Relaxed surfaces of Ta3SiN2 (P63/mmc)

Miller indices refer to the conventional cell with roughly a = 3.0 Å, c = 18.5 Å. A slab's termination, or an adsorbate's site, needn't be the most stable one. Unless it was free, the lattice is the bulk crystal's, which may come from another functional.

A (10-10) slab (16 N, 8 Si and 24 Ta atoms), relaxed in r2SCAN with the first 24 atoms held:
48
Lattice="3.0039 0 0 0 18.9837 0 0 0 27.9073" pbc="T T F"
N 1.502 1.384 11.786
N 1.502 8.108 11.786
Ta 1.502 12.203 11.786
Ta 1.502 16.273 11.786
Ta 0 0 12.653
Si 0 4.746 12.653
Ta 0 9.492 12.653
Si 0 14.238 12.653
Ta 1.502 2.711 13.52
Ta 1.502 6.781 13.52
N 1.502 10.876 13.52
N 1.502 17.599 13.52
N 0 1.384 14.387
N 0 8.108 14.387
Ta 0 12.203 14.387
Ta 0 16.273 14.387
Ta 1.502 0 15.254
Si 1.502 4.746 15.254
Ta 1.502 9.492 15.254
Si 1.502 14.238 15.254
Ta 0 2.711 16.122
Ta 0 6.781 16.122
N 0 10.876 16.122
N 0 17.599 16.122
Si 0 4.746 7.731
Ta 1.502 2.622 8.586
Ta 1.502 6.87 8.586
N 0 1.184 9.162
N 0 8.307 9.162
Si 1.502 4.746 10.026
Ta 1.502 9.501 10.246
Ta 1.502 18.975 10.246
N 0 10.997 10.72
N 0 17.479 10.72
Ta 0 2.697 10.996
Ta 0 6.795 10.996
Ta 1.502 12.189 16.911
Ta 1.502 16.287 16.911
N 1.502 1.505 17.187
N 1.502 7.987 17.187
Ta 0 0.009 17.661
Ta 0 9.483 17.661
Si 0 14.238 17.881
N 1.502 10.676 18.745
N 1.502 17.799 18.745
Ta 0 12.114 19.322
Ta 0 16.362 19.322
Si 1.502 14.238 20.177

A (10-12) slab (20 N, 10 Si and 30 Ta atoms), relaxed in r2SCAN with the first 20 atoms held:
60
Lattice="3.0039 0 0 0 19.6838 0 0 0 27.5492" pbc="T T F"
N 0 16.057 11.736
Ta 1.502 14.548 12.222
Si 1.502 2.514 12.52
N 1.502 8.885 12.468
Si 0 12.356 12.52
N 0 5.986 12.572
Ta 0 0.322 12.818
N 1.502 18.497 13.304
Ta 0 9.935 13.655
Ta 1.502 7.091 13.775
Ta 0 16.933 13.775
Ta 0 4.248 13.894
N 1.502 15.369 14.245
Ta 0 13.861 14.731
Si 0 1.827 15.029
N 0 8.197 14.977
Si 1.502 11.669 15.029
N 1.502 5.298 15.081
Ta 1.502 19.318 15.327
N 0 17.81 15.813
Si 1.502 4.02 7.627
N 1.502 10.369 7.623
Ta 0 1.753 7.981
N 1.502 0.214 8.117
Ta 0 11.272 8.549
Ta 0 5.994 8.787
Ta 1.502 8.609 8.778
Ta 0 18.512 8.829
N 1.502 16.98 8.857
Si 1.502 13.326 9.559
Ta 0 15.657 9.701
Si 0 3.423 9.849
N 0 9.788 9.934
N 1.502 6.626 10.161
Ta 1.502 1.079 10.339
N 0 19.216 10.747
Ta 0 7.917 11.047
Ta 1.502 10.766 11.214
Ta 1.502 17.622 11.186
Ta 1.502 4.875 11.472
Ta 1.502 9.308 16.077
Ta 1.502 3.416 16.335
Ta 1.502 16.244 16.364
Ta 0 6.266 16.502
N 0 14.651 16.802
Ta 1.502 13.104 17.211
N 1.502 7.556 17.388
N 0 4.395 17.616
Si 0 10.76 17.7
Ta 0 18.21 17.848
Si 1.502 0.857 17.99
Ta 0 15.354 18.72
N 1.502 16.886 18.693
Ta 1.502 5.573 18.771
Ta 0 8.188 18.762
Ta 0 2.911 19
N 1.502 13.968 19.432
Ta 0 12.429 19.568
N 1.502 3.814 19.926
Si 1.502 10.162 19.922

A (10-11) slab (16 N, 8 Si and 24 Ta atoms), relaxed in r2SCAN with the first 22 atoms held:
48
Lattice="3.0039 0 0 1.5019 19.1611 0 0 0 27.9401" pbc="T T F"
N 3.004 10.304 11.719
Ta 1.502 18.455 11.96
N 1.502 7.444 12.202
Si 3.004 3.996 12.605
N 3.004 16.966 12.632
Ta 1.502 11.501 12.758
Ta 1.502 1.861 13.188
Ta 3.004 8.698 13.249
Ta 1.502 15.534 13.311
Ta 1.502 5.894 13.74
N 3.004 0.43 13.867
Si 3.004 13.4 13.893
N 1.502 9.951 14.296
Ta 3.004 18.102 14.538
N 3.004 7.091 14.779
Si 1.502 3.642 15.182
N 1.502 16.612 15.209
Ta 3.004 11.148 15.335
Ta 3.004 1.508 15.765
Ta 1.502 8.344 15.826
Ta 3.004 15.181 15.888
Ta 3.004 5.541 16.318
Si 3.004 4.734 7.7
Ta 1.501 2.531 8.253
N 3.002 1.032 8.596
Ta 1.502 6.692 8.84
Ta 3.002 18.911 9.515
N 3.003 8.022 9.593
N 1.5 17.399 9.791
Si 1.502 4.388 10.004
Ta 3.003 2.218 10.678
Ta 3.002 16.121 10.728
Ta 1.502 9.003 10.855
Si 1.499 13.891 11.058
Ta 3.004 6.257 11.24
N 1.501 0.788 11.285
Si 1.503 13.056 16.494
N 1.503 0.146 16.651
N 3.004 9.629 16.85
Ta 1.504 17.764 16.93
N 1.502 6.574 17.55
Ta 1.501 10.853 17.841
N 3.005 16.43 17.854
Ta 3.005 8 18.169
Ta 1.503 14.891 18.272
N 1.503 9.074 19.378
Si 3.003 12.876 19.435
Ta 3.005 10.427 20.12

A (10-13) slab (20 N, 10 Si and 30 Ta atoms), relaxed in r2SCAN with the first 24 atoms held:
60
Lattice="3.0039 0 0 1.5019 20.5253 0 0 0 27.4065" pbc="T T F"
Ta 3.004 4.953 11.432
Ta 1.502 7.79 11.661
Ta 3.004 10.627 11.889
Ta 1.502 0.199 12.29
Si 3.004 2.411 12.262
N 1.502 19.168 12.588
N 1.502 5.85 12.738
Ta 3.004 17.558 12.864
N 3.004 8.74 12.989
N 1.502 15.948 13.139
Ta 3.004 14.391 13.437
Si 1.502 12.179 13.465
Ta 1.502 3.964 13.838
Ta 3.004 6.801 14.067
Ta 1.502 9.637 14.295
Si 1.502 1.422 14.668
Ta 1.502 19.735 14.696
N 3.004 18.179 14.994
N 3.004 4.861 15.144
Ta 1.502 16.569 15.27
N 1.502 7.751 15.395
N 3.004 14.959 15.545
Ta 1.502 13.402 15.843
Si 3.004 11.19 15.871
N 3.004 0.732 7.586
Ta 1.502 2.274 7.645
Si 3.003 4.601 7.593
N 1.501 18.281 7.999
Ta 3.003 19.792 8.13
N 3.003 10.944 8.351
Si 1.501 14.652 8.369
Ta 3.003 16.848 8.698
Ta 1.502 6.47 8.922
Ta 3.005 9.217 9.15
Ta 1.501 12.139 9.248
Si 1.502 3.72 9.68
Ta 3.003 1.312 9.911
N 3.003 20.254 10.116
N 3.004 7.003 10.324
Ta 1.501 18.63 10.355
N 1.502 9.648 10.617
N 3.003 17.017 10.785
Si 3.003 13.207 11.036
Ta 1.501 15.363 11.031
Ta 3.004 2.797 16.202
Ta 1.502 5.581 16.635
Ta 3.004 8.756 16.69
Ta 3.004 18.287 17.054
Si 3.004 0.068 17.521
N 1.502 3.645 17.574
N 3.004 6.795 17.613
Ta 3.004 15.284 17.571
N 1.502 16.825 17.672
Ta 3.004 12.254 18.104
N 1.502 13.829 18.16
Ta 1.503 2.015 18.772
Si 1.502 10.01 18.818
Ta 3.005 4.693 18.872
Ta 1.502 7.39 18.91
N 3.004 2.828 19.803

A (20-21) slab (32 N, 16 Si and 48 Ta atoms), relaxed in r2SCAN with the first 50 atoms held:
96
Lattice="3.0039 0 0 1.5019 38.0564 0 0 0 28.8191" pbc="T T F"
Ta 1.502 28.231 11.667
N 3.004 17.321 11.789
N 1.502 7.792 12.005
Si 1.502 32.966 11.992
Ta 3.004 21.407 12.069
Ta 1.502 11.878 12.285
Ta 3.004 25.468 12.347
Ta 1.502 37.701 12.316
Si 3.004 4.379 12.641
Ta 1.502 15.939 12.564
N 3.004 29.553 12.627
N 1.502 20.024 12.843
Ta 3.004 9.114 12.965
N 3.004 36.26 13.087
Si 3.004 13.849 13.29
N 1.502 26.732 13.303
Ta 1.502 2.289 13.367
Ta 1.502 6.35 13.645
Ta 3.004 18.584 13.614
Ta 1.502 30.817 13.583
N 1.502 10.436 13.925
Si 3.004 23.318 13.938
Ta 1.502 34.878 13.861
N 3.004 0.907 14.141
Ta 3.004 28.053 14.263
N 1.502 17.143 14.384
N 3.004 7.614 14.601
Si 3.004 32.788 14.587
Ta 1.502 21.229 14.664
Ta 3.004 11.7 14.881
Ta 1.502 25.29 14.943
Ta 3.004 37.523 14.912
Si 1.502 4.201 15.236
Ta 3.004 15.761 15.159
N 1.502 29.375 15.223
N 3.004 19.846 15.439
Ta 1.502 8.936 15.561
N 1.502 36.083 15.682
Si 1.502 13.671 15.885
N 3.004 26.554 15.898
Ta 3.004 2.112 15.962
Ta 3.004 6.173 16.24
Ta 1.502 18.406 16.209
Ta 3.004 30.639 16.178
N 3.004 10.258 16.52
Si 1.502 23.141 16.534
Ta 3.004 34.7 16.457
N 1.502 0.729 16.737
Ta 1.502 27.875 16.858
N 3.004 16.966 16.98
Si 3.003 4.737 7.72
Ta 1.5 2.565 8.417
Ta 1.502 6.785 8.728
N 3.002 1.091 8.884
Si 3.004 23.659 8.961
N 3.003 8.177 9.401
Ta 1.502 21.458 9.655
Ta 1.502 25.768 9.921
Ta 3.001 37.908 9.897
Si 1.501 4.565 10.019
N 3.004 19.993 10.135
N 1.499 36.397 10.287
N 3.004 27.161 10.518
Ta 1.501 9.29 10.565
Ta 3.004 2.458 10.843
Ta 3.004 6.536 11.128
N 3.003 10.747 11.143
Ta 1.502 18.801 11.189
Si 1.502 23.506 11.235
Ta 3.001 35.168 11.305
N 1.502 1.091 11.554
Si 1.5 32.624 17.215
Ta 3 20.861 17.252
Ta 1.502 37.314 17.325
N 1.502 7.301 17.384
Ta 1.502 11.51 17.398
Ta 3.008 25.33 17.565
Ta 1.502 15.588 17.684
N 3.003 29.214 17.811
Ta 3.004 8.757 17.96
N 1.499 19.684 18.301
N 3.004 36.087 18.357
Si 3.004 13.472 18.504
Ta 3.002 18.175 18.656
Ta 1.5 30.525 18.715
N 1.505 26.326 18.784
Ta 1.502 34.587 18.857
N 1.501 9.864 19.126
Ta 3.007 27.774 19.296
N 1.501 16.934 19.65
Ta 3.003 11.252 19.801
Ta 3.004 15.456 20.11
Si 3.006 32.682 20.156
N 1.504 28.907 20.418
Si 1.502 13.292 20.811
Ta 3.006 30.317 21.041

A (20-23) slab (32 N, 16 Si and 48 Ta atoms), relaxed in r2SCAN with the first 41 atoms held:
96
Lattice="3.0039 0 0 1.5019 38.7612 0 0 0 26.6588" pbc="T T F"
N 1.502 29.074 11.272
Ta 3.004 8.25 11.418
N 3.004 16.541 11.352
N 1.502 38.72 11.485
N 3.004 26.187 11.564
Ta 1.502 5.42 11.722
Si 1.502 22.72 11.737
Ta 1.502 15.067 11.934
Ta 3.004 37.19 12.055
Ta 3.004 20.552 12.176
Si 3.004 12.899 12.374
Ta 3.004 30.198 12.389
N 1.502 9.431 12.546
N 1.502 35.659 12.626
Ta 1.502 27.369 12.692
N 3.004 6.545 12.838
N 1.502 19.078 12.759
Si 1.502 3.077 13.011
Ta 3.004 24.539 12.996
Ta 3.004 34.186 13.208
Ta 3.004 17.547 13.329
Ta 3.004 0.909 13.45
Si 1.502 32.017 13.648
Ta 3.004 10.556 13.663
N 3.004 28.55 13.82
N 1.502 16.017 13.9
Ta 1.502 7.726 13.966
N 3.004 38.197 14.033
N 1.502 25.664 14.112
Ta 3.004 4.896 14.27
Si 3.004 22.196 14.285
Ta 3.004 14.543 14.482
Ta 1.502 36.666 14.603
Ta 1.502 20.028 14.725
Si 1.502 12.375 14.922
Ta 1.502 29.675 14.937
N 3.004 8.907 15.095
Ta 3.004 26.845 15.241
N 3.004 35.136 15.174
N 3.004 18.554 15.307
N 1.502 6.021 15.387
N 1.502 10.408 7.679
Si 1.502 4.144 8.023
Ta 3.004 1.949 8.548
Ta 3.004 11.426 8.515
N 1.502 17.105 8.506
Ta 3.004 18.631 8.466
N 1.502 0.428 8.799
N 3.004 29.512 8.915
Ta 1.502 8.798 9.003
Ta 3.004 6.102 9.136
Si 3.004 23.311 9.215
Si 1.502 13.561 9.32
Ta 3.004 15.841 9.389
Ta 1.502 21.145 9.639
Ta 1.502 37.858 9.634
Ta 1.502 30.594 9.83
N 3.004 36.342 9.755
N 3.004 10.063 10.047
Ta 3.004 27.948 10.124
N 3.004 19.684 10.238
Si 3.004 3.688 10.38
N 1.502 7.009 10.359
Ta 1.502 25.15 10.462
Si 3.004 32.738 10.566
Ta 1.502 35.047 10.635
Ta 1.502 18.116 10.694
Ta 1.502 1.459 10.951
Ta 1.502 11.2 11.165
Ta 1.502 23.914 15.498
Ta 1.502 33.64 15.707
Ta 1.503 0.053 16.022
Si 3.004 2.36 16.09
Ta 1.502 16.891 16.125
Ta 1.502 9.895 16.225
N 1.502 28.097 16.301
Si 3.004 31.421 16.268
Ta 3.004 7.148 16.519
N 3.004 15.483 16.647
N 3.004 25.05 16.614
Ta 1.502 4.507 16.835
Ta 1.502 14.012 16.874
N 1.502 37.52 16.903
Ta 3.004 36.003 17.024
Ta 3.003 19.389 17.195
Si 3.004 11.809 17.317
Si 1.502 21.601 17.45
Ta 3.004 29.02 17.52
N 3.004 5.576 17.741
N 1.502 18.049 17.676
Ta 1.502 26.332 17.658
N 1.502 34.672 17.859
Ta 3.004 33.152 18.111
Ta 3.004 23.714 18.171
Si 1.502 30.965 18.641
N 1.502 24.762 18.996

A (10-14) slab (20 N, 10 Si and 30 Ta atoms), relaxed in r2SCAN with the first 16 atoms held:
60
Lattice="3.0039 0 0 0 21.6486 0 0 0 25.7358" pbc="T T F"
Ta 1.502 8.616 11.129
N 0 3.775 11.442
N 1.502 6.62 12.012
Ta 0 1.778 12.325
Ta 1.502 18.607 12.65
N 0 17.027 12.773
Ta 1.502 4.572 12.868
Si 0 9.984 12.868
Ta 1.502 15.396 12.868
Si 0 20.809 12.868
N 0 13.766 12.963
Ta 1.502 12.186 13.086
Ta 0 7.366 13.41
N 1.502 2.525 13.723
N 0 5.369 14.294
Ta 1.502 0.528 14.607
N 1.502 9.304 7.544
Si 0 1.955 7.806
Ta 0 4.584 7.993
Si 0 12.952 8.054
N 0 16.678 8.126
N 0 19.72 8.085
Ta 1.502 7.317 8.319
Ta 1.502 21.3 8.298
Ta 1.502 18.174 8.412
Ta 0 10.086 8.559
Ta 1.502 15.146 8.659
N 1.502 5.038 9.358
N 0 8.235 9.626
Ta 1.502 2.976 10.064
Ta 0 6.147 10.423
N 1.502 18.327 10.436
Ta 0 19.903 10.423
Si 1.502 11.275 10.494
Ta 0 16.69 10.512
Si 1.502 0.459 10.615
N 1.502 15.043 10.739
Ta 0 13.394 10.818
Ta 0 17.398 14.918
N 1.502 15.749 14.997
Si 1.502 8.685 15.121
Ta 0 14.103 15.223
Si 1.502 19.518 15.241
Ta 0 2.997 15.313
Ta 0 10.89 15.313
N 1.502 12.466 15.3
Ta 1.502 6.168 15.672
N 0 0.909 16.11
N 1.502 4.106 16.378
Ta 1.502 15.647 17.077
Ta 0 20.707 17.177
Ta 1.502 12.619 17.324
Ta 1.502 1.828 17.416
Ta 1.502 9.493 17.437
N 0 14.114 17.61
Ta 0 4.56 17.743
N 0 11.073 17.65
Si 0 17.841 17.682
Si 0 7.189 17.93
N 1.502 21.489 18.192
